Relaxed structures: Fd-3m Si(110) on Pnnm FeP2(101)

3 cells of Si(110) on 2 of FeP2(101), with [001] along [10-1]; the film is strained by +3.4% and −2.4% in the plane and −0.6% along its normal. The learned potential PET-MAD placed the film on the substrate, for up to three pairs of terminations. DFT then relaxed up to 6 Å on each side of the interface, with the rest of the substrate held and the rest of the film rigid, and the same atoms of each slab alone.

The interface (Fe40H6P80Si72), relaxed in r2SCAN+rVV10:
198
Lattice="5.6158 0 0 0 11.2422 0 0 0 60.48" pbc="T T F"
P 5.399 3.595 7.259
P 2.589 4.847 7.257
P 5.399 9.216 7.259
P 2.589 10.468 7.257
Fe 3.391 2.865 7.603
Fe 0.584 5.574 7.601
Fe 3.391 8.486 7.603
Fe 0.584 11.195 7.601
P 4.145 0.76 7.741
P 1.336 2.056 7.741
P 4.145 6.381 7.741
P 1.336 7.677 7.741
P 4.111 3.536 9.498
P 1.305 4.899 9.496
P 4.111 9.157 9.498
P 1.305 10.521 9.496
Fe 4.841 0.008 9.906
Fe 2.03 2.805 9.905
Fe 4.841 5.629 9.906
Fe 2.03 8.426 9.905
P 2.793 0.748 10.285
P 5.598 2.064 10.286
P 2.793 6.369 10.285
P 5.598 7.685 10.286
P 2.808 3.545 11.844
P 0 4.886 11.844
P 2.808 9.166 11.844
P 0 10.508 11.844
Fe 3.544 0 12.249
Fe 0.736 2.811 12.249
Fe 3.544 5.621 12.249
Fe 0.736 8.432 12.249
P 1.471 0.735 12.655
P 4.279 2.076 12.655
P 1.471 6.356 12.655
P 4.279 7.697 12.655
P 1.499 3.545 14.217
P 4.307 4.886 14.217
P 1.499 9.166 14.217
P 4.307 10.508 14.217
Fe 2.235 0 14.623
Fe 5.043 2.811 14.623
Fe 2.235 5.621 14.623
Fe 5.043 8.432 14.623
P 0.163 0.735 15.029
P 2.971 2.076 15.029
P 0.163 6.356 15.029
P 2.971 7.697 15.029
P 0.191 3.545 16.592
P 2.999 4.886 16.592
P 0.191 9.166 16.592
P 2.999 10.508 16.592
Fe 0.927 0 16.997
Fe 3.735 2.811 16.997
Fe 0.927 5.621 16.997
Fe 3.735 8.432 16.997
P 4.47 0.735 17.403
P 1.662 2.076 17.403
P 4.47 6.356 17.403
P 1.662 7.697 17.403
P 4.498 3.545 18.966
P 1.69 4.886 18.966
P 4.498 9.166 18.966
P 1.69 10.508 18.966
Fe 5.234 0 19.371
Fe 2.426 2.811 19.371
Fe 5.234 5.621 19.371
Fe 2.426 8.432 19.371
P 3.162 0.735 19.777
P 0.354 2.076 19.777
P 3.162 6.356 19.777
P 0.354 7.697 19.777
P 3.19 3.545 21.34
P 0.382 4.886 21.34
P 3.19 9.166 21.34
P 0.382 10.508 21.34
Fe 3.925 0 21.745
Fe 1.117 2.811 21.745
Fe 3.925 5.621 21.745
Fe 1.117 8.432 21.745
P 1.853 0.735 22.151
P 4.661 2.076 22.151
P 1.853 6.356 22.151
P 4.661 7.697 22.151
P 1.881 3.545 23.714
P 4.689 4.886 23.714
P 1.881 9.166 23.714
P 4.689 10.508 23.714
Fe 2.617 0 24.119
Fe 5.425 2.811 24.119
Fe 2.617 5.621 24.119
Fe 5.425 8.432 24.119
P 0.556 0.731 24.533
P 3.354 2.072 24.513
P 0.546 6.356 24.537
P 3.356 7.698 24.531
P 0.573 3.546 26.084
P 3.367 4.888 26.091
P 0.575 9.167 26.102
P 3.378 10.506 26.092
Fe 1.336 0.003 26.501
Fe 4.113 2.817 26.463
Fe 1.306 5.61 26.509
Fe 4.119 8.44 26.497
P 4.878 0.744 26.837
P 2.062 2.067 26.894
P 4.844 6.37 26.905
P 2.061 7.696 26.897
P 4.825 3.578 28.41
P 4.847 9.202 28.503
P 1.961 4.849 28.554
P 1.97 10.471 28.654
Fe 5.588 0.053 28.795
Fe 2.796 2.772 28.841
Fe 5.536 5.663 28.829
Fe 2.795 8.435 28.883
P 3.546 0.746 29.075
P 3.409 6.324 29.238
P 0.702 2.165 29.321
P 0.738 7.719 29.284
Si 3.664 8.995 30.983
Si 5.022 10.964 30.966
Si 5.288 3.316 31.104
Si 3.579 1.737 31.177
Si 4.071 5.412 31.178
Si 5.367 7.354 31.325
Si 0.868 10.956 32.904
Si 0.996 3.511 33.041
Si 2.497 5.327 32.991
Si 2.414 9.15 32.976
Si 2.266 1.58 33.064
Si 1.146 7.236 33.132
Si 3.787 1.596 34.891
Si 5.201 3.487 34.922
Si 3.818 5.354 34.929
Si 5.212 7.236 34.917
Si 3.799 9.131 34.893
Si 5.217 10.976 34.894
Si 2.406 1.614 36.815
Si 0.991 3.487 36.815
Si 2.406 5.361 36.815
Si 0.991 7.234 36.815
Si 2.406 9.109 36.815
Si 0.991 10.982 36.815
Si 3.799 1.613 38.724
Si 5.214 3.488 38.724
Si 3.799 5.361 38.724
Si 5.214 7.235 38.724
Si 3.799 9.108 38.724
Si 5.214 10.982 38.724
Si 2.406 1.614 40.633
Si 0.991 3.487 40.633
Si 2.406 5.361 40.633
Si 0.991 7.234 40.633
Si 2.406 9.109 40.633
Si 0.991 10.982 40.633
Si 3.799 1.613 42.542
Si 5.214 3.488 42.542
Si 3.799 5.361 42.542
Si 5.214 7.235 42.542
Si 3.799 9.108 42.542
Si 5.214 10.982 42.542
Si 2.406 1.614 44.45
Si 0.991 3.487 44.451
Si 2.406 5.361 44.45
Si 0.991 7.234 44.451
Si 2.406 9.109 44.45
Si 0.991 10.982 44.451
Si 3.799 1.613 46.359
Si 5.214 3.488 46.359
Si 3.799 5.361 46.359
Si 5.214 7.235 46.359
Si 3.799 9.108 46.359
Si 5.214 10.982 46.359
Si 2.406 1.618 48.262
Si 0.993 3.491 48.261
Si 2.406 5.365 48.262
Si 0.993 7.238 48.261
Si 2.406 9.113 48.262
Si 0.993 10.986 48.261
Si 3.805 1.621 50.16
Si 5.208 3.494 50.16
Si 3.805 5.368 50.16
Si 5.208 7.241 50.16
Si 3.805 9.115 50.16
Si 5.208 10.988 50.16
Si 2.387 1.625 52.03
Si 1.008 3.499 52.03
Si 2.387 5.372 52.03
Si 1.008 7.247 52.03
Si 2.387 9.12 52.03
Si 1.008 10.994 52.03
H 3.21 1.628 53.279
H 0.186 3.499 53.279
H 3.21 5.375 53.279
H 0.186 7.247 53.279
H 3.21 9.122 53.279
H 0.186 10.994 53.279

The strained slab of Fd-3m Si(110) alone (H6Si72), relaxed in r2SCAN+rVV10:
78
Lattice="5.6158 0 0 0 11.2422 0 0 0 35.84" pbc="T T F"
Si 3.67 1.618 6.765
Si 3.671 5.365 6.765
Si 3.67 9.112 6.765
Si 4.826 3.491 7.452
Si 4.826 7.239 7.452
Si 4.825 10.986 7.452
Si 2.425 1.617 8.784
Si 1.045 3.491 8.832
Si 2.425 5.364 8.785
Si 1.045 7.238 8.832
Si 2.425 9.112 8.785
Si 1.045 10.985 8.832
Si 3.776 1.617 10.716
Si 5.191 3.49 10.723
Si 3.776 5.364 10.716
Si 5.191 7.237 10.724
Si 3.776 9.111 10.716
Si 5.191 10.985 10.724
Si 2.393 1.616 12.633
Si 0.978 3.49 12.633
Si 2.393 5.364 12.633
Si 0.978 7.237 12.633
Si 2.393 9.111 12.633
Si 0.978 10.984 12.633
Si 3.786 1.616 14.542
Si 5.201 3.49 14.542
Si 3.786 5.363 14.542
Si 5.201 7.237 14.542
Si 3.786 9.111 14.542
Si 5.201 10.985 14.542
Si 2.393 1.616 16.451
Si 0.978 3.49 16.451
Si 2.393 5.364 16.451
Si 0.978 7.237 16.451
Si 2.393 9.111 16.451
Si 0.978 10.984 16.451
Si 3.786 1.616 18.36
Si 5.201 3.49 18.359
Si 3.786 5.363 18.36
Si 5.201 7.237 18.359
Si 3.786 9.111 18.36
Si 5.201 10.985 18.359
Si 2.393 1.616 20.268
Si 0.978 3.49 20.268
Si 2.393 5.364 20.268
Si 0.978 7.237 20.268
Si 2.393 9.111 20.268
Si 0.978 10.984 20.268
Si 3.786 1.616 22.177
Si 5.201 3.49 22.177
Si 3.786 5.363 22.177
Si 5.201 7.237 22.177
Si 3.786 9.111 22.177
Si 5.201 10.985 22.177
Si 2.393 1.62 24.08
Si 0.98 3.493 24.078
Si 2.393 5.367 24.08
Si 0.98 7.241 24.078
Si 2.393 9.115 24.08
Si 0.98 10.988 24.078
Si 3.792 1.623 25.978
Si 5.195 3.496 25.978
Si 3.792 5.37 25.978
Si 5.195 7.243 25.978
Si 3.792 9.118 25.978
Si 5.195 10.991 25.978
Si 2.374 1.627 27.848
Si 0.995 3.502 27.848
Si 2.374 5.375 27.848
Si 0.995 7.249 27.848
Si 2.374 9.122 27.848
Si 0.995 10.997 27.848
H 3.197 1.63 29.097
H 0.173 3.502 29.096
H 3.197 5.377 29.097
H 0.173 7.249 29.096
H 3.197 9.125 29.097
H 0.173 10.997 29.096
